Relaxed point defects in SnGeO4 (I41md)

Each is one defect in a periodic cell, named by the atoms that it adds and removes. Nearby atoms may have rearranged, and its site needn't be the most stable one. Unless it was free, the lattice is the bulk crystal's, which may come from another functional.

One O vacancy (Ge16O63Sn16, charge +2), loosely relaxed in r2SCAN:
95
Lattice="6.5062 -6.5062 6.0736 6.5062 6.5062 6.0736 -6.5062 -6.5062 6.0736" pbc="T T T"
O -0.001 -1.309 1.533
Ge -0.001 -0.156 2.875
O 1.949 0.01 2.972
Sn 3.251 -3.24 3.088
Sn 3.252 3.253 3.092
O -1.219 -3.18 3.204
O 1.218 -3.18 3.204
O 0.001 -0.973 4.47
Ge 0 -3.379 4.599
Sn 3.258 -0.001 4.597
O -3.224 -4.481 4.705
O 3.222 -4.481 4.705
O 3.263 -2.005 4.711
O 3.256 2.006 4.705
O 5.242 -3.269 6.035
O -1.251 -3.201 6.013
O 1.252 -3.201 6.014
O 5.237 3.233 6.01
Ge 3.272 -3.246 6.109
Sn 6.506 -0.042 6.119
Ge 3.284 3.248 6.103
O -4.495 -6.494 6.213
O -2.005 -6.497 6.218
Sn 0 -6.465 6.164
O 2.005 -6.497 6.218
O 4.495 -6.493 6.213
Sn 0 -0.1 6.247
O 1.99 0.038 6.207
O 4.488 -0.004 6.227
O -3.254 -4.515 7.54
O 3.254 -4.515 7.541
O 3.26 -1.975 7.547
O 3.265 1.989 7.542
Ge -3.252 -6.5 7.611
Ge 3.251 -6.499 7.611
Ge 3.261 0.014 7.63
Sn 6.505 3.204 7.626
O 0 -7.754 7.737
O 6.507 -5.298 7.735
Sn 0 -3.277 7.66
Sn 6.506 -3.28 7.663
O 6.507 1.222 7.726
O 0 -5.268 7.771
O -0.002 -1.279 7.816
O 6.505 -1.267 7.768
O -1.997 -6.517 9.047
O 1.997 -6.517 9.047
O 4.558 -6.495 9.047
O 1.989 0.006 9.054
O 4.54 0.01 9.061
Ge 6.506 0.023 9.118
O 8.472 0.009 9.061
Sn 3.254 -9.746 9.162
Ge 0 -6.528 9.156
Sn 3.254 -3.253 9.166
O -1.243 -9.768 9.261
O 1.242 -9.767 9.261
O 5.298 -3.358 9.334
O 7.714 -3.355 9.333
O -1.243 -3.27 9.269
O 1.243 -3.268 9.269
O 0 -7.799 10.575
O 0.001 -5.267 10.58
O 0 -1.276 10.564
O 6.506 -1.178 10.584
O 6.507 1.265 10.576
Ge 0 -9.754 10.663
Sn 3.248 -6.507 10.671
Ge 0 -3.282 10.659
Ge 6.506 -2.971 10.696
Sn 3.257 0.009 10.675
Sn 9.755 0.009 10.674
O 3.244 -8.511 10.785
O 3.247 -4.499 10.779
O 3.286 -2.011 10.78
O 9.726 -2.012 10.779
O 1.264 -9.774 12.109
O 1.268 -3.273 12.084
O 5.26 -3.293 12.071
O 7.753 -3.295 12.071
Ge 3.234 -9.752 12.183
Ge 3.22 -3.258 12.177
O 2.018 -6.512 12.301
O 4.516 -6.466 12.28
O 3.248 -8.481 13.62
O 3.241 -4.517 13.616
O 3.248 -1.981 13.603
O 9.764 -1.98 13.603
Ge 3.245 -6.492 13.703
Sn 6.506 -3.264 13.725
O 6.507 -5.28 13.825
O 4.517 -6.499 15.128
Ge 6.506 -6.503 15.248
O 6.507 -5.219 16.635
Sn 6.506 -6.495 18.206

One Ge vacancy (Ge15O64Sn16, charge -4), loosely relaxed in r2SCAN:
95
Lattice="6.5062 -6.5062 6.0736 6.5062 6.5062 6.0736 -6.5062 -6.5062 6.0736" pbc="T T T"
Sn 0.001 0.001 0.2
O 0.001 -1.351 1.578
O 2.11 -0.001 2.924
Sn -3.234 -3.24 3.084
Sn 3.235 -3.239 3.083
O -1.244 -3.349 3.202
O 1.245 -3.348 3.202
Ge 0.001 -3.211 4.615
Sn 3.206 0 4.561
O -3.284 -4.496 4.693
O 3.284 -4.496 4.693
O 3.225 -2.02 4.709
O 0 -1.434 4.68
O 3.224 2.02 4.708
O 5.219 -3.172 5.999
Sn 0.001 0.001 6.019
O 5.219 3.173 5.999
Sn 0.001 -6.506 6.128
O -1.301 -3.361 6.063
O 1.302 -3.36 6.063
Ge -3.254 -3.254 6.105
Ge 3.255 -3.254 6.105
Sn 6.507 0.001 6.109
Ge 3.255 3.254 6.104
O -4.467 -6.505 6.209
O -2.009 -6.505 6.223
O 2.01 -6.506 6.222
O 4.469 -6.506 6.208
O 2.026 0 6.227
O 4.487 0.001 6.193
O -3.252 -4.5 7.528
O 3.253 -4.5 7.528
O 3.249 -1.971 7.544
O 3.249 1.972 7.544
Ge -3.25 -6.506 7.633
Ge 3.251 -6.506 7.631
Sn 6.507 -3.252 7.646
Sn 0 -3.239 7.64
Ge 3.255 0 7.607
Sn 6.507 3.254 7.647
O 0 -7.756 7.734
O 0.001 -5.256 7.735
O 6.504 -5.153 7.651
O 0 -1.23 7.738
O 6.506 -1.229 7.734
O 6.507 1.23 7.734
O 4.396 -6.508 8.997
O -1.897 -6.506 9.074
Ge 0.001 -6.506 9.146
O 1.9 -6.506 9.074
O 1.988 -0.001 9.051
O 4.52 0 9.055
O 8.494 0 9.055
Sn 3.272 -3.265 9.157
Sn 9.741 -3.266 9.157
Ge 0.001 0 9.153
Ge 6.507 0.001 9.151
O -1.247 -9.757 9.257
O 1.248 -9.756 9.258
O -1.247 -3.255 9.258
O 1.248 -3.254 9.257
O 5.262 -3.156 9.276
O 7.751 -3.156 9.276
O 0.001 -7.786 10.581
Sn 3.303 -6.506 10.636
O 0.001 -5.225 10.581
O 0.001 -1.267 10.59
O 6.507 -1.255 10.585
O 6.507 1.256 10.585
Ge 0.001 -9.776 10.67
Ge 6.507 -3.295 10.689
Ge 0.001 -3.235 10.67
Sn 3.241 0 10.679
Sn 9.772 0 10.679
O 3.283 -8.526 10.783
O 6.507 -5.072 10.752
O 3.282 -4.486 10.782
O 3.224 -2.009 10.768
O 9.79 -2.009 10.767
O 1.289 -9.679 12.072
O 1.289 -3.333 12.072
O 5.206 -3.146 12.136
O 7.808 -3.146 12.136
Ge 3.252 -3.252 12.179
O 2.02 -6.506 12.266
O 4.482 -6.505 12.301
O 3.259 -8.478 13.618
O 3.258 -4.534 13.618
O 3.255 -2.005 13.601
O 9.759 -2.006 13.601
Ge 3.253 -6.506 13.68
Sn 6.507 -3.267 13.713
O 6.507 -5.275 13.812
O 4.519 -6.506 15.125
O 6.507 -5.238 16.664

One Ge vacancy (Ge15O64Sn16, charge -3, atomic moments summing to 0.8 μB), loosely relaxed in r2SCAN:
95
Lattice="6.5062 -6.5062 6.0736 6.5062 6.5062 6.0736 -6.5062 -6.5062 6.0736" pbc="T T T"
Sn 0.001 0.001 0.152
O -0.001 -1.323 1.602
O 2.089 0 2.914
Sn -3.24 -3.246 3.085
Sn 3.241 -3.246 3.085
O -1.243 -3.33 3.196
O 1.245 -3.329 3.196
Ge 0 -3.223 4.615
Sn 3.208 0 4.564
O -3.282 -4.498 4.697
O 3.282 -4.498 4.697
O 3.232 -2.02 4.707
O 0.001 -1.431 4.667
O 3.23 2.021 4.707
O 5.223 -3.199 6.01
Sn 0.001 0.001 6.025
O 5.224 3.199 6.01
Sn 0.001 -6.506 6.129
O -1.298 -3.355 6.058
O 1.299 -3.354 6.059
Ge -3.249 -3.254 6.107
Ge 3.25 -3.254 6.107
Sn 6.507 0.001 6.11
O -4.477 -6.506 6.216
O -2.011 -6.505 6.219
O 2.012 -6.506 6.219
O 4.479 -6.505 6.216
O 2.023 0 6.223
O 4.488 0.001 6.194
O -3.253 -4.505 7.532
O 3.253 -4.505 7.532
O 3.25 -1.973 7.542
O 3.25 1.974 7.543
Ge -3.238 -6.506 7.63
Ge 3.239 -6.506 7.63
Sn 0 -3.241 7.641
Sn 6.507 -3.24 7.649
Ge 3.255 0 7.607
Sn 6.508 3.242 7.649
O 0 -7.754 7.737
O 0.001 -5.258 7.737
O 6.505 -5.18 7.673
O 0 -1.232 7.734
O 6.506 -1.227 7.735
O 6.507 1.228 7.735
O 4.418 -6.506 8.988
O -1.908 -6.506 9.074
Ge 0.001 -6.506 9.147
O 1.909 -6.507 9.075
Ge 0.001 0 9.143
O 1.987 0 9.051
O 4.52 0 9.054
O 8.493 0 9.054
Sn 3.266 -3.259 9.158
Sn 9.747 -3.259 9.158
Ge 6.507 0 9.152
O -1.244 -9.759 9.26
O 1.245 -9.758 9.261
O -1.244 -3.252 9.261
O 1.245 -3.252 9.261
O 5.263 -3.175 9.269
O 7.751 -3.174 9.269
O 0 -7.787 10.583
Sn 3.299 -6.506 10.638
O 0.001 -5.225 10.583
O 0.001 -1.268 10.589
O 6.507 -1.258 10.583
O 6.507 1.259 10.583
Ge 0.001 -9.772 10.669
O 6.508 -5.076 10.739
Ge 6.507 -3.284 10.689
Ge 0.001 -3.24 10.67
Sn 3.242 0 10.676
Sn 9.772 0 10.675
O 3.277 -8.527 10.781
O 3.276 -4.485 10.781
O 3.225 -2.008 10.771
O 9.789 -2.008 10.771
O 1.284 -9.705 12.083
O 1.284 -3.307 12.084
O 5.209 -3.152 12.132
O 7.805 -3.152 12.132
Ge 3.258 -3.251 12.18
Ge 9.756 -3.251 12.18
O 2.02 -6.506 12.267
O 4.484 -6.505 12.297
O 3.258 -8.479 13.616
O 3.258 -4.532 13.616
O 3.253 -2.001 13.605
O 9.76 -2.001 13.605
Ge 3.253 -6.506 13.68
Sn 6.507 -3.265 13.714
O 6.507 -5.274 13.808
O 4.521 -6.506 15.125
O 6.507 -5.238 16.662

One Sn vacancy (Ge16O64Sn15, charge -4), loosely relaxed in r2SCAN:
95
Lattice="6.5062 -6.5062 6.0736 6.5062 6.5062 6.0736 -6.5062 -6.5062 6.0736" pbc="T T T"
O 0.002 -1.274 1.692
Ge 0.003 0 2.905
O 2.004 0.001 3.001
Sn -3.245 -3.262 3.085
Sn 3.25 -3.262 3.085
O -1.244 -3.301 3.194
O 1.249 -3.3 3.194
O 0.003 -1.281 4.514
Ge 0.002 -3.23 4.583
Sn 3.258 0.001 4.596
O -3.261 -4.481 4.704
O 3.264 -4.481 4.704
O 3.237 -2.008 4.701
O 3.235 2.01 4.701
O -1.273 -3.258 6.02
O 1.279 -3.257 6.021
O 5.23 -3.192 6.005
O 5.23 3.192 6.006
Sn 0.003 -6.505 6.113
Ge 3.281 -3.25 6.105
Sn 0.002 0.001 6.115
Sn 6.508 0.001 6.111
Ge 3.282 3.251 6.105
O -1.993 -6.505 6.209
O 1.998 -6.505 6.209
O 2.027 0 6.225
O 4.495 0.003 6.223
O -4.515 -6.505 6.29
O 4.52 -6.505 6.289
O -3.239 -4.486 7.539
O 3.244 -4.485 7.539
O 3.259 -1.966 7.537
O 3.257 1.968 7.538
Ge -3.306 -6.505 7.593
Ge 3.312 -6.506 7.593
Sn 6.508 -3.316 7.621
Sn 0.002 -3.243 7.637
Ge 3.266 0.001 7.646
Sn 6.509 3.317 7.622
O 0.002 -7.75 7.734
O 0.003 -5.261 7.735
O 6.507 -1.25 7.737
O 0.001 -1.235 7.732
O 6.509 1.252 7.738
O 6.507 -5.232 7.766
O -1.988 -6.506 9.041
O 1.992 -6.506 9.041
O 1.989 -0.001 9.042
Ge 0.003 -6.506 9.146
O 4.505 -6.507 9.075
O 4.501 0.001 9.099
Ge 6.509 0.001 9.144
O 8.516 0 9.098
O -1.251 -9.713 9.237
O 1.256 -9.711 9.238
O -1.252 -3.299 9.238
O 1.256 -3.297 9.237
Sn 3.26 -3.242 9.158
Sn 9.756 -3.242 9.158
O 5.262 -3.203 9.268
O 7.755 -3.203 9.267
Ge 0.002 0.001 9.252
O 0 -1.304 10.518
O 0.002 -7.774 10.565
O 0.003 -5.236 10.564
O 6.509 -5.224 10.587
O 6.509 -1.275 10.575
O 6.509 1.276 10.575
Ge 0.002 -9.898 10.65
Sn 3.252 -6.505 10.671
Ge 6.508 -3.275 10.656
Ge 0.002 -3.112 10.651
O 3.274 -8.515 10.776
O 3.273 -4.496 10.775
O 3.246 -2.024 10.778
O 9.772 -2.024 10.778
Sn 3.111 0.001 10.751
Sn 9.907 0.001 10.75
O 1.281 -9.699 12.08
O 1.28 -3.313 12.079
O 5.232 -3.249 12.094
O 7.785 -3.247 12.094
Ge 3.227 -9.757 12.179
Ge 3.228 -3.255 12.179
O 2.015 -6.506 12.297
O 4.484 -6.504 12.299
O 3.254 -8.472 13.611
O 3.252 -4.539 13.611
O 3.267 -2.019 13.613
O 9.751 -2.019 13.613
Ge 3.244 -6.505 13.719
Sn 6.509 -3.262 13.711
O 6.51 -5.269 13.806
O 4.521 -6.505 15.115
O 6.509 -5.2 16.59

One Sn vacancy (Ge16O64Sn15, charge -3, atomic moments summing to 0.8 μB), loosely relaxed in r2SCAN:
95
Lattice="6.5062 -6.5062 6.0736 6.5062 6.5062 6.0736 -6.5062 -6.5062 6.0736" pbc="T T T"
O 0.001 -1.25 1.662
Ge 0.002 0.002 2.943
O 1.991 0 2.996
Sn -3.248 -3.262 3.084
Sn 3.252 -3.262 3.084
O -1.243 -3.28 3.184
O 1.247 -3.279 3.184
O 0.002 -1.277 4.509
Ge 0.002 -3.23 4.581
Sn 3.254 0.001 4.601
O -3.265 -4.486 4.708
O 3.268 -4.486 4.708
O 3.236 -2.009 4.699
O 3.234 2.011 4.698
O -1.273 -3.257 6.017
O 1.278 -3.256 6.018
O 5.23 -3.199 6.007
O 5.23 3.199 6.007
Sn 0.003 -6.505 6.111
Ge 3.277 -3.247 6.104
Sn 0.002 0.001 6.123
Sn 6.508 0.001 6.109
Ge 3.277 3.248 6.104
O -2.005 -6.505 6.209
O 2.012 -6.505 6.209
O 2.025 0 6.228
O 4.494 0.002 6.224
O -4.537 -6.506 6.304
O 4.545 -6.506 6.306
O -3.249 -4.497 7.535
O 3.255 -4.498 7.535
O 3.257 -1.971 7.538
O 3.256 1.972 7.538
Ge -3.285 -6.505 7.608
Ge 3.289 -6.506 7.609
Sn 6.508 -3.302 7.617
Sn 0.002 -3.243 7.637
Ge 3.266 0.001 7.645
Sn 6.508 3.303 7.616
O 0.002 -7.746 7.732
O 0.003 -5.265 7.733
O 6.507 -5.253 7.738
O 0.001 -1.235 7.737
O 6.508 -1.247 7.738
O 6.509 1.249 7.738
O -1.992 -6.506 9.047
O 1.996 -6.506 9.048
O 1.988 0 9.046
Ge 0.003 -6.505 9.148
O 4.518 -6.507 9.071
O 4.502 0.001 9.097
Ge 6.509 0.001 9.144
O 8.515 0 9.097
O -1.252 -9.716 9.237
O 1.256 -9.714 9.237
O -1.252 -3.295 9.237
O 1.256 -3.294 9.237
Sn 3.258 -3.243 9.158
Sn 9.758 -3.243 9.157
O 5.263 -3.223 9.259
O 7.753 -3.223 9.258
Ge 0.002 0.001 9.251
O 0.001 -1.3 10.532
Ge 0.002 -9.888 10.648
O 0.002 -7.776 10.564
O 0.003 -5.235 10.564
O 6.509 -5.228 10.582
Ge 0.002 -3.121 10.648
O 6.509 -1.276 10.574
O 6.51 1.278 10.574
Sn 3.255 -6.506 10.677
Ge 6.508 -3.274 10.654
Sn 3.123 0 10.74
Sn 9.895 0 10.74
O 3.276 -8.516 10.773
O 3.274 -4.496 10.772
O 3.242 -2.02 10.782
O 9.775 -2.019 10.782
O 1.281 -9.704 12.081
O 1.28 -3.306 12.081
O 5.233 -3.249 12.092
O 7.784 -3.249 12.091
Ge 3.233 -9.753 12.179
Ge 3.234 -3.258 12.178
O 2.016 -6.506 12.299
O 4.486 -6.504 12.302
O 3.254 -8.477 13.612
O 3.253 -4.534 13.612
O 3.258 -2.007 13.609
O 9.761 -2.008 13.608
Ge 3.245 -6.505 13.719
Sn 6.509 -3.261 13.711
O 6.509 -5.269 13.811
O 4.523 -6.505 15.12
O 6.509 -5.203 16.605

One interstitial O atom (Ge16O65Sn16, charge -2), loosely relaxed in r2SCAN:
97
Lattice="6.5062 -6.5062 6.0736 6.5062 6.5062 6.0736 -6.5062 -6.5062 6.0736" pbc="T T T"
Sn -0.003 -0.013 0.077
O 0.085 -1.296 1.638
O 2.033 0.016 2.971
O 1.261 -3.308 3.149
Sn 3.266 -3.27 3.063
Ge -0.057 -0.134 3.131
Sn 3.272 3.254 3.094
Ge 0.026 -3.237 4.572
O 0.433 -1.318 4.578
Sn 3.262 0.014 4.606
O -3.233 -4.508 4.693
O 3.24 -4.487 4.668
O 3.299 -1.997 4.666
O 3.273 2.021 4.715
O 5.212 -3.309 6.041
O -1.276 -3.218 6.007
O 1.233 -3.217 5.969
O 5.243 3.236 6.012
Sn -0.011 -6.536 6.111
Ge -3.259 -3.284 6.11
Ge 3.219 -3.189 6.062
Sn 0.045 -0.048 6.132
Ge 3.269 3.26 6.134
O 1.99 -6.586 6.179
O -4.487 -6.504 6.213
O -2.016 -6.521 6.217
O 4.475 -6.43 6.247
O 4.535 0 6.218
O 2.064 0.043 6.256
O 2.813 -4.41 7.319
O -3.223 -4.534 7.546
Ge -3.251 -6.502 7.628
Ge 3.149 -6.331 7.602
Sn 0.046 -3.286 7.626
O 3.293 -1.982 7.557
Ge 3.305 -0.013 7.639
O 3.293 2.013 7.575
Sn 6.503 3.207 7.632
O -0.034 -7.779 7.73
O -0.002 -5.294 7.728
Sn 6.491 -3.314 7.669
O 6.55 -1.282 7.734
O 6.552 1.196 7.722
O 6.511 -5.342 7.81
O 0.041 -1.271 7.761
O 4.104 -5.433 8.88
O 8.512 -0.024 9.046
O 1.919 -6.604 9.07
O -1.955 -6.513 9.06
Ge 0.003 -6.547 9.146
Sn 3.288 -3.463 9.128
O 1.998 0.002 9.057
O 4.563 -0.006 9.063
Ge 6.532 -0.027 9.14
Sn 3.303 -9.648 9.192
O -1.218 -3.272 9.246
Ge 0.019 -0.022 9.15
O -1.227 -9.795 9.262
O 1.256 -9.797 9.264
O 1.257 -3.278 9.272
O 7.764 -3.298 9.274
O 5.287 -3.153 9.285
O 5.304 3.075 9.266
O 4.849 -7.461 9.575
O -0.028 -7.831 10.589
Sn 3.399 -6.504 10.597
O -0.002 -5.266 10.576
O 6.481 -5.267 10.598
O -0.005 -1.282 10.588
O 6.543 -1.294 10.576
O 6.548 1.237 10.58
Ge 0.01 -9.794 10.674
Ge 0.019 -3.275 10.657
Ge 6.518 -3.282 10.674
O 3.259 -2.045 10.734
Sn 3.259 -0.027 10.663
Sn 9.778 0.006 10.669
O 9.792 -2.011 10.782
O 3.035 -8.543 10.864
O 3.183 -4.496 10.905
O 1.235 -9.874 12.132
O 5.258 -3.254 12.104
O 7.797 -3.274 12.099
O 1.26 -3.245 12.099
Sn 0.062 -6.55 12.186
Ge 3.249 -3.23 12.179
O 4.54 -6.553 12.317
O 2.067 -6.512 12.256
O 3.24 -8.511 13.624
O 3.282 -4.533 13.616
O 3.268 -1.981 13.607
O 9.775 -1.949 13.601
Ge 3.267 -6.519 13.669
Sn 6.532 -3.285 13.723
O 6.52 -5.295 13.817
O 4.542 -6.531 15.126
O 6.501 -5.265 16.656

One interstitial O atom (Ge16O65Sn16, charge -1, atomic moments summing to 0.9 μB), loosely relaxed in r2SCAN:
97
Lattice="6.5062 -6.5062 6.0736 6.5062 6.5062 6.0736 -6.5062 -6.5062 6.0736" pbc="T T T"
Sn -0.015 -0.016 0.075
O 0.119 -1.284 1.65
O 2.042 0.009 2.991
Sn 3.262 -3.27 3.068
Ge 0.117 -0.092 3.125
Sn 3.269 3.251 3.091
O -1.216 -3.302 3.206
O 1.259 -3.325 3.161
Ge 0.034 -3.267 4.589
O 0.379 -1.345 4.592
Sn 3.288 0.011 4.624
O -3.237 -4.511 4.702
O 3.25 -4.49 4.68
O 3.282 -2.002 4.678
O 3.271 2.019 4.714
O 1.252 -3.269 5.995
O 5.219 -3.302 6.042
O -1.27 -3.241 6.019
O 5.239 3.254 6.024
Sn -0.027 -6.535 6.11
Ge -3.251 -3.278 6.112
Ge 3.227 -3.205 6.075
Sn 0.035 -0.045 6.134
Sn 6.549 -0.033 6.12
Ge 3.266 3.264 6.122
O 1.974 -6.566 6.158
O -4.492 -6.505 6.219
O -2.022 -6.521 6.213
O 4.467 -6.473 6.229
O 4.529 0 6.234
O 2.057 0.035 6.251
O 2.917 -4.425 7.388
O -3.236 -4.538 7.547
Ge -3.244 -6.508 7.618
Ge 3.124 -6.444 7.572
Sn 0.033 -3.287 7.636
O 3.281 -1.971 7.555
Ge 3.286 -0.014 7.641
O 3.288 2.008 7.56
Sn 6.506 3.221 7.642
O -0.037 -7.778 7.727
O 0.002 -5.299 7.734
Sn 6.505 -3.302 7.658
O 6.533 -1.274 7.739
O 6.521 1.21 7.734
O 6.549 -5.326 7.796
O 0.033 -1.271 7.76
O 4.145 -5.608 8.815
O 8.504 -0.015 9.043
O 1.912 -6.619 9.074
O -1.967 -6.515 9.056
Ge -0.007 -6.548 9.147
Sn 3.273 -3.383 9.133
O 1.988 0.008 9.06
O 4.541 -0.002 9.067
Ge 6.517 -0.024 9.14
Sn 3.269 -9.722 9.18
Ge 0.015 -0.02 9.15
O -1.234 -9.791 9.26
O 1.242 -9.79 9.265
O -1.225 -3.272 9.254
O 1.249 -3.275 9.275
O 7.761 -3.279 9.27
O 5.279 -3.221 9.27
O 4.925 -7.268 9.556
O -0.04 -7.822 10.593
Sn 3.332 -6.507 10.629
O -0.011 -5.263 10.579
O 6.545 -5.262 10.601
O -0.001 -1.282 10.588
O 6.516 -1.294 10.569
O 6.514 1.244 10.574
Ge -0.002 -9.789 10.673
Ge 0.011 -3.272 10.663
Ge 6.522 -3.282 10.671
O 3.257 -2.04 10.745
Sn 3.243 -0.026 10.67
Sn 9.78 0.007 10.655
O 3.134 -8.543 10.825
O 3.212 -4.497 10.846
O 9.781 -2.011 10.779
O 1.251 -9.827 12.114
O 1.264 -3.268 12.098
O 5.253 -3.267 12.093
O 7.797 -3.255 12.104
Ge 3.247 -3.245 12.174
O 2.048 -6.515 12.268
O 4.526 -6.541 12.304
O 3.246 -8.507 13.618
O 3.277 -4.532 13.605
O 3.262 -1.985 13.607
O 9.77 -1.948 13.622
Ge 3.266 -6.52 13.674
Sn 6.517 -3.283 13.718
O 6.516 -5.293 13.817
O 4.539 -6.527 15.117
O 6.497 -5.26 16.66

One interstitial Ge atom (Ge17O64Sn16, charge +4), loosely relaxed in r2SCAN:
97
Lattice="6.5062 -6.5062 6.0736 6.5062 6.5062 6.0736 -6.5062 -6.5062 6.0736" pbc="T T T"
O 0.226 -1.258 1.822
O 2.115 0.166 2.989
Sn -3.25 -3.27 3.092
Ge 1.656 -1.576 3.07
O 1.267 -3.353 3.168
O -1.206 -3.212 3.216
O 0.249 -1.144 4.316
O 3.039 -1.96 4.428
Ge -0.074 -3.494 4.645
Sn 3.48 0.088 4.65
O -3.195 -4.499 4.72
O 3.276 2.045 4.716
O 3.267 -4.528 4.78
O -1.269 -3.212 6.014
O 1.249 -3.233 5.97
O 5.196 -3.158 5.979
O 5.203 3.318 5.985
Sn 0.043 -6.565 6.144
Sn -6.439 -6.518 6.115
Ge 3.221 -3.262 6.127
Sn 0.074 0.023 6.14
O -1.965 -6.583 6.212
O 2.041 -6.504 6.197
O 2.088 0.013 6.174
O 4.552 -6.582 6.271
O -4.431 -6.487 6.28
O 4.568 -0.082 6.283
O -3.181 -4.467 7.526
O 3.262 -4.533 7.532
O 3.204 -1.99 7.507
O 3.326 1.98 7.534
Ge 3.215 -6.509 7.604
Ge -3.099 -6.316 7.596
Sn 6.47 -3.223 7.628
Ge 3.266 -0.002 7.641
Sn 6.374 3.153 7.579
O 0.025 -5.252 7.706
O 6.464 -5.252 7.716
Sn -0.01 -3.234 7.651
O 0.037 -1.222 7.741
O 6.583 -1.247 7.743
O 0.061 -7.745 7.767
O 6.518 1.2 7.757
O -1.892 -6.455 9.037
Ge 0.069 -6.475 9.139
O 1.99 -6.473 9.054
O 4.45 -6.545 9.06
Ge 6.539 -0.054 9.136
Ge 0.051 0.026 9.147
O 2.004 0.02 9.06
O 4.543 -0.048 9.06
O 8.545 0.042 9.068
Ge 6.194 -6.235 9.185
Sn 3.232 -3.251 9.155
O 7.722 -3.31 9.249
Sn 9.737 -3.234 9.169
O 1.269 -9.785 9.269
O -1.153 -9.704 9.266
O 1.233 -3.263 9.256
O -1.251 -3.228 9.261
O 5.242 -3.247 9.251
O 0.049 -7.764 10.57
O -0.007 -5.224 10.597
O 6.402 -5.157 10.631
Ge 0 -3.242 10.643
O 0.032 -1.261 10.576
O 6.539 -1.283 10.57
O 6.502 1.197 10.58
Ge 0.06 -9.742 10.677
Sn 3.211 -6.508 10.703
Ge 6.479 -3.191 10.664
Sn 9.825 -0.053 10.696
Sn 3.272 -0.009 10.678
O 3.241 -8.519 10.765
O 3.257 -4.503 10.763
O 3.199 -2.017 10.801
O 9.723 -2.021 10.779
O 1.276 -9.774 12.118
O 1.245 -3.252 12.125
Ge 3.213 -3.279 12.149
O 7.773 -3.258 12.075
O 5.199 -3.158 12.14
Ge 3.245 -9.731 12.164
Sn 0.065 -6.53 12.194
Ge 9.727 -3.236 12.191
O 4.555 -6.585 12.251
O 2.048 -6.52 12.326
O 3.296 -4.585 13.509
O 3.272 -8.49 13.618
O 9.749 -1.988 13.627
Ge 3.31 -6.589 13.685
Sn 6.566 -3.239 13.704
O 6.536 -5.245 13.813
O 3.029 -1.995 13.866
O 4.557 -6.41 15.13
Sn 3.473 -3.622 15.207
O 6.522 -5.222 16.671

One interstitial Ge atom (Ge17O64Sn16, charge +2), loosely relaxed in r2SCAN:
97
Lattice="6.5062 -6.5062 6.0736 6.5062 6.5062 6.0736 -6.5062 -6.5062 6.0736" pbc="T T T"
O 0.336 -1.198 1.639
Sn -3.27 -3.277 3.068
O -1.249 -3.19 3.142
O 1.233 -3.241 3.185
O 1.743 0.029 3.265
O -0.116 -1.276 4.53
Ge -0.024 -3.249 4.575
O -3.238 -4.482 4.711
O 3.205 -2.028 4.689
Sn 3.228 0.001 4.676
O 3.253 2.031 4.69
O 3.28 -4.52 4.75
Sn 6.369 -6.442 6.036
O 1.244 -3.303 6.029
O -1.3 -3.226 5.993
O 5.228 -3.239 6.013
O 5.217 3.302 6.027
Ge 3.238 -3.239 6.116
Sn 6.494 -0.004 6.137
O 4.438 -6.595 6.237
O 2.022 -6.414 6.238
O 1.975 0.021 6.25
O 4.483 -0.019 6.249
O 3.284 -4.524 7.543
O -3.154 -4.329 7.526
O 3.209 -1.973 7.528
O 3.249 1.974 7.53
Ge 3.231 -6.504 7.629
Sn 6.481 -3.26 7.64
Sn -0.045 -3.226 7.62
Ge 3.23 0.002 7.633
Sn 6.504 3.227 7.623
O 0.007 -7.712 7.744
Ge -4.253 -7.089 7.69
Ge -2.293 -5.917 7.689
O -0.386 -5.309 7.71
O 6.445 -5.299 7.745
O -0.02 -1.235 7.739
O 6.523 -1.249 7.739
O 6.477 1.236 7.739
O 4.488 -6.586 9.037
O 1.97 -6.427 9.035
O 1.949 0.018 9.043
O 4.509 -0.019 9.043
Sn 3.224 -3.225 9.144
Ge 6.496 -0.002 9.123
O 8.469 0.027 9.057
O 1.222 -9.786 9.247
Ge 0.109 -6.562 9.236
Ge 6.35 -6.451 9.236
O 1.202 -3.315 9.214
O 5.236 -3.224 9.249
Sn 9.713 -3.13 9.192
Sn 9.758 3.132 9.192
O -1.262 -9.666 9.254
O -1.789 -6.528 9.344
O -1.28 -3.27 9.258
O 7.72 -3.345 9.253
O -0.056 -1.273 10.543
O 6.567 -1.307 10.519
O 6.516 1.272 10.542
O 0.132 -7.812 10.629
O 0.076 -5.23 10.604
O 6.328 -5.199 10.629
Ge -0.021 -3.26 10.648
Sn 3.229 0.002 10.632
Ge -0.003 -9.751 10.657
O 3.192 -8.497 10.726
Sn 3.227 -6.505 10.692
O 3.265 -4.514 10.725
Ge 6.463 -3.262 10.658
Sn 9.734 0.001 10.658
O 3.189 -2.02 10.786
O 9.686 -1.985 10.824
O 1.269 -9.816 12.105
Ge 3.223 -9.663 12.137
O 1.252 -3.281 12.069
Ge 3.234 -3.348 12.135
O 7.737 -3.264 12.088
O 5.188 -3.194 12.103
Sn 6.599 -0.069 12.106
O 1.846 0.039 12.107
O 4.616 -0.032 12.103
Sn 6.471 -6.502 12.209
Ge 9.728 -3.266 12.191
O 1.992 -6.469 12.29
O 4.466 -6.54 12.287
O 3.189 -8.42 13.606
O 3.274 -4.59 13.605
O 3.105 -2.177 13.599
O 9.683 -1.98 13.616
Ge 3.231 -6.506 13.689
Sn 6.481 -3.247 13.711
O 6.442 -5.257 13.812
O 4.497 -6.532 15.133
Ge 6.47 -6.503 15.196
O 6.399 -5.2 16.595
